Relaxed structures: P213 FeSi(110) on P21/m HfS3(001)

2 cells of FeSi(110) on 3 of HfS3(001), with [1-10] along [1-10]; the film is strained by +0.3% and +0.0% in the plane and +0.1% along its normal. The learned potential PET-MAD placed the film on the substrate, for up to three pairs of terminations. DFT then relaxed up to 6 Å on each side of the interface, with the rest of the substrate held and the rest of the film rigid, and the same atoms of each slab alone.

The interface (64 Fe, 18 Hf, 54 S and 64 Si atoms), relaxed in r2SCAN+rVV10:
200
Lattice="3.5909 5.0957 0 -7.1818 5.0957 0 0 0 64" pbc="T T F"
S -2.698 1.917 7.093
S 0.893 1.917 7.093
S -6.282 4.937 7.084
S -2.692 4.937 7.084
S 0.899 4.937 7.084
S -2.698 7.012 7.093
Hf -0.899 0.877 8.642
Hf -4.49 5.973 8.642
Hf -0.899 5.973 8.642
S -4.49 3.425 9.543
S -0.899 3.425 9.543
S -4.49 8.521 9.543
S -6.285 5.97 10.491
S -2.694 5.97 10.491
S 0.897 5.97 10.491
Hf -2.693 3.424 11.388
Hf 0.898 3.423 11.388
Hf -2.693 8.519 11.388
S -0.898 2.38 12.933
S -4.489 4.452 12.949
S -0.898 4.452 12.949
S 2.693 4.452 12.949
S -4.489 7.475 12.933
S -0.898 7.475 12.933
S -2.693 3.098 16.006
S 0.898 3.098 16.006
S -6.284 6.12 15.991
S -2.693 6.12 15.991
S 0.898 6.12 15.991
S -2.693 8.193 16.006
Hf -0.898 2.054 17.552
Hf -4.489 7.149 17.552
Hf -0.898 7.149 17.552
S -4.489 4.603 18.453
S -0.898 4.603 18.453
S 2.693 4.603 18.453
S -2.693 2.053 19.405
S 0.898 2.053 19.405
S -2.693 7.149 19.405
Hf -6.284 4.602 20.306
Hf -2.693 4.602 20.306
Hf 0.898 4.602 20.306
S -4.489 3.558 21.852
S -0.898 3.558 21.852
S -4.489 5.631 21.867
S -0.898 5.631 21.867
S 2.693 5.631 21.867
S -4.489 8.654 21.852
S -2.693 2.203 24.91
S 0.898 2.203 24.91
S -2.693 4.276 24.925
S 0.898 4.276 24.925
S -2.693 7.299 24.91
S -2.693 9.372 24.925
Hf -4.489 3.232 26.47
Hf -0.898 3.232 26.47
Hf -4.489 8.328 26.47
S -0.928 0.701 27.414
S -4.495 5.767 27.409
S -0.879 5.765 27.409
S -2.708 3.221 28.308
S 0.895 3.231 28.313
S -2.682 8.318 28.292
Hf -6.316 5.811 29.247
Hf -2.682 5.731 29.252
Hf 0.895 5.764 29.319
S 2.75 4.448 30.614
S -0.894 6.992 30.625
S -0.934 4.362 30.681
S -4.495 6.926 30.672
S -0.936 2.122 30.86
S -4.549 4.752 30.904
Si -0.041 7.519 32.677
Si -3.644 10.077 32.651
Fe -1.372 1.954 33.069
Fe -4.956 4.475 33.089
Si -1.257 4.225 33.168
Si -4.85 6.753 33.242
Fe 0.849 3.337 33.894
Fe -2.736 5.88 33.901
Fe -0.055 5.867 34.128
Fe -3.642 8.423 34.114
Si 2.015 5.141 34.626
Si -1.575 7.683 34.637
Fe 0.57 0.813 34.687
Fe -3.021 3.36 34.698
Si -0.785 2.572 35.237
Si -4.373 5.115 35.247
Si -1.659 5.139 35.706
Si -5.254 7.693 35.705
Si -3.149 9.294 36.249
Fe 0.471 4.477 36.279
Si 0.443 6.745 36.254
Fe -3.123 7.029 36.281
Fe -0.927 0.791 36.951
Fe -4.518 3.34 36.955
Fe -1.822 3.329 37.104
Fe -5.415 5.878 37.102
Si 0.225 2.578 37.801
Fe 2.349 3.334 37.826
Si -3.366 5.127 37.801
Fe -1.242 5.882 37.827
Si 1.034 5.131 38.373
Si -2.557 7.679 38.373
Si -3.458 2.583 38.797
Si -7.049 5.13 38.797
Fe -1.329 1.941 39.36
Si -1.326 4.199 39.361
Fe -4.92 4.489 39.36
Si -4.917 6.747 39.361
Fe 0.875 3.332 40.065
Fe -2.715 5.88 40.065
Fe -0.025 5.88 40.216
Fe -3.616 8.427 40.216
Fe 0.55 0.789 40.92
Fe -3.04 3.336 40.92
Si 2.023 5.125 40.917
Si -1.568 7.673 40.917
Si -0.761 2.583 41.485
Si -4.352 5.131 41.485
Si -1.662 5.13 41.91
Si -5.253 7.678 41.91
Fe 0.466 4.489 42.473
Si 0.47 6.747 42.473
Fe -3.125 7.037 42.473
Si -3.121 9.295 42.473
Fe -0.92 0.784 43.178
Fe -4.511 3.332 43.178
Fe -1.821 3.332 43.328
Fe -5.411 5.88 43.328
Si 0.228 2.577 44.03
Fe 2.346 3.336 44.032
Si -3.363 5.125 44.03
Fe -1.245 5.884 44.032
Si 1.034 5.131 44.598
Si -2.557 7.679 44.598
Si -3.458 2.583 45.023
Si -7.049 5.13 45.023
Fe -1.329 1.941 45.585
Si -1.326 4.199 45.586
Fe -4.92 4.489 45.585
Si -4.917 6.747 45.586
Fe 0.875 3.332 46.29
Fe -2.715 5.88 46.29
Fe -0.025 5.88 46.441
Fe -3.616 8.427 46.441
Fe 0.55 0.789 47.145
Fe -3.04 3.336 47.145
Si 2.023 5.125 47.142
Si -1.568 7.673 47.142
Si -0.761 2.583 47.71
Si -4.352 5.131 47.71
Si -1.662 5.13 48.135
Si -5.253 7.678 48.135
Fe 0.466 4.489 48.698
Si 0.47 6.747 48.698
Fe -3.125 7.037 48.698
Si -3.121 9.295 48.698
Fe -0.92 0.784 49.403
Fe -4.511 3.332 49.403
Fe -1.821 3.332 49.553
Fe -5.411 5.88 49.553
Si 0.228 2.577 50.255
Fe 2.346 3.336 50.257
Si -3.363 5.125 50.255
Fe -1.245 5.884 50.257
Si 1.034 5.131 50.823
Si -2.557 7.679 50.823
Si -3.458 2.583 51.248
Si -7.049 5.13 51.248
Fe -1.329 1.934 51.804
Si -1.328 4.194 51.802
Fe -4.92 4.482 51.804
Si -4.919 6.741 51.802
Fe 0.863 3.329 52.481
Fe -2.728 5.877 52.481
Fe -0.029 5.888 52.648
Fe -3.62 8.436 52.648
Fe -3.03 3.321 53.367
Si 2.027 5.144 53.358
Fe -6.621 5.869 53.367
Si -1.564 7.692 53.358
Si -0.781 2.561 53.93
Si -4.372 5.109 53.93
Si -1.653 5.153 54.304
Si -5.243 7.701 54.304
Fe 0.445 4.465 54.828
Fe -3.146 7.013 54.828
Si 0.504 6.768 55.056
Si -3.087 9.316 55.056
Fe -0.962 0.778 55.58
Fe -4.553 3.326 55.58
Fe -1.794 3.415 55.739
Fe -5.385 5.963 55.739
Si 0.272 2.553 56.366
Si -3.319 5.101 56.366
Fe -1.194 5.896 56.387
Fe -4.785 8.444 56.387
Si 0.915 5.052 56.959
Si -2.676 7.6 56.959

The strained slab of P213 FeSi(110) alone (64 Fe and 64 Si atoms), relaxed in r2SCAN+rVV10:
128
Lattice="3.5909 5.0957 0 -7.1818 5.0957 0 0 0 38.4" pbc="T T F"
Si 0.185 0.266 7
Si -3.406 2.814 7
Fe -1.358 1.883 7.618
Si -1.277 4.153 7.604
Fe -4.949 4.431 7.618
Si -4.867 6.701 7.604
Fe 0.82 3.265 8.256
Fe -2.771 5.813 8.256
Fe -0.01 5.911 8.405
Fe -3.601 8.458 8.405
Si 2.031 5.055 8.961
Si -1.56 7.603 8.961
Fe 0.555 0.789 9.181
Fe -3.036 3.337 9.181
Si -0.789 2.547 9.696
Si -4.38 5.095 9.696
Si -1.656 5.115 10.063
Si -5.247 7.663 10.063
Fe 0.469 4.459 10.632
Si 0.442 6.71 10.641
Fe -3.121 7.007 10.632
Si -3.148 9.258 10.641
Fe -0.942 0.759 11.359
Fe -4.533 3.307 11.359
Fe -1.83 3.32 11.525
Fe -5.421 5.868 11.525
Si 0.219 2.553 12.194
Si -3.372 5.101 12.194
Fe -1.25 5.86 12.204
Fe -4.841 8.408 12.204
Si 1.024 5.105 12.764
Si -2.567 7.653 12.764
Si -3.468 2.557 13.189
Si -7.059 5.104 13.189
Fe -1.339 1.915 13.752
Si -1.336 4.173 13.752
Fe -4.93 4.463 13.752
Si -4.927 6.721 13.752
Fe 0.865 3.306 14.456
Fe -2.726 5.854 14.456
Fe -0.035 5.854 14.607
Fe -3.626 8.401 14.607
Fe -3.051 3.31 15.311
Si 2.013 5.099 15.308
Fe -6.642 5.858 15.311
Si -1.578 7.647 15.308
Si -0.772 2.557 15.876
Si -4.363 5.105 15.876
Si -1.673 5.104 16.301
Si -5.264 7.652 16.301
Fe 0.456 4.463 16.864
Si 0.459 6.721 16.864
Fe -3.135 7.011 16.864
Si -3.131 9.269 16.864
Fe -0.931 0.758 17.569
Fe -4.521 3.306 17.569
Fe -1.831 3.306 17.72
Fe -5.422 5.854 17.72
Si 0.218 2.551 18.421
Si -3.373 5.099 18.421
Fe -1.255 5.858 18.424
Fe -4.846 8.406 18.424
Si 1.024 5.105 18.989
Si -2.567 7.653 18.989
Si -3.468 2.557 19.414
Si -7.059 5.104 19.414
Fe -1.339 1.915 19.977
Si -1.336 4.173 19.977
Fe -4.93 4.463 19.977
Si -4.927 6.721 19.977
Fe 0.865 3.306 20.681
Fe -2.726 5.854 20.681
Fe -0.035 5.854 20.832
Fe -3.626 8.401 20.832
Fe -3.051 3.31 21.536
Si 2.013 5.099 21.533
Fe -6.642 5.858 21.536
Si -1.578 7.647 21.533
Si -0.772 2.557 22.101
Si -4.363 5.105 22.101
Si -1.673 5.104 22.526
Si -5.264 7.652 22.526
Fe 0.456 4.463 23.089
Si 0.459 6.721 23.089
Fe -3.135 7.011 23.089
Si -3.131 9.269 23.089
Fe -0.931 0.758 23.794
Fe -4.521 3.306 23.794
Fe -1.831 3.306 23.944
Fe -5.422 5.854 23.944
Si 0.218 2.551 24.646
Si -3.373 5.099 24.646
Fe -1.255 5.858 24.648
Fe -4.846 8.406 24.648
Si 1.024 5.105 25.214
Si -2.567 7.653 25.214
Si -3.468 2.557 25.639
Si -7.059 5.104 25.639
Fe -1.34 1.908 26.195
Si -1.338 4.168 26.193
Fe -4.931 4.456 26.195
Si -4.929 6.715 26.193
Fe 0.853 3.303 26.873
Fe -2.738 5.851 26.873
Fe -0.039 5.862 27.04
Fe -3.63 8.41 27.04
Si 2.016 5.118 27.749
Si -1.575 7.666 27.749
Fe -3.04 3.295 27.758
Fe -6.631 5.843 27.758
Si -0.791 2.535 28.321
Si -4.382 5.083 28.321
Si -1.663 5.127 28.695
Si -5.254 7.675 28.695
Fe 0.435 4.439 29.219
Fe -3.156 6.987 29.219
Si 0.493 6.742 29.447
Si -3.098 9.289 29.447
Fe -0.973 0.752 29.971
Fe -4.563 3.3 29.971
Fe -1.805 3.389 30.13
Fe -5.396 5.937 30.13
Si 0.261 2.527 30.757
Si -3.33 5.075 30.757
Fe -1.205 5.87 30.778
Fe -4.796 8.418 30.778
Si 0.905 5.026 31.35
Si -2.686 7.574 31.35
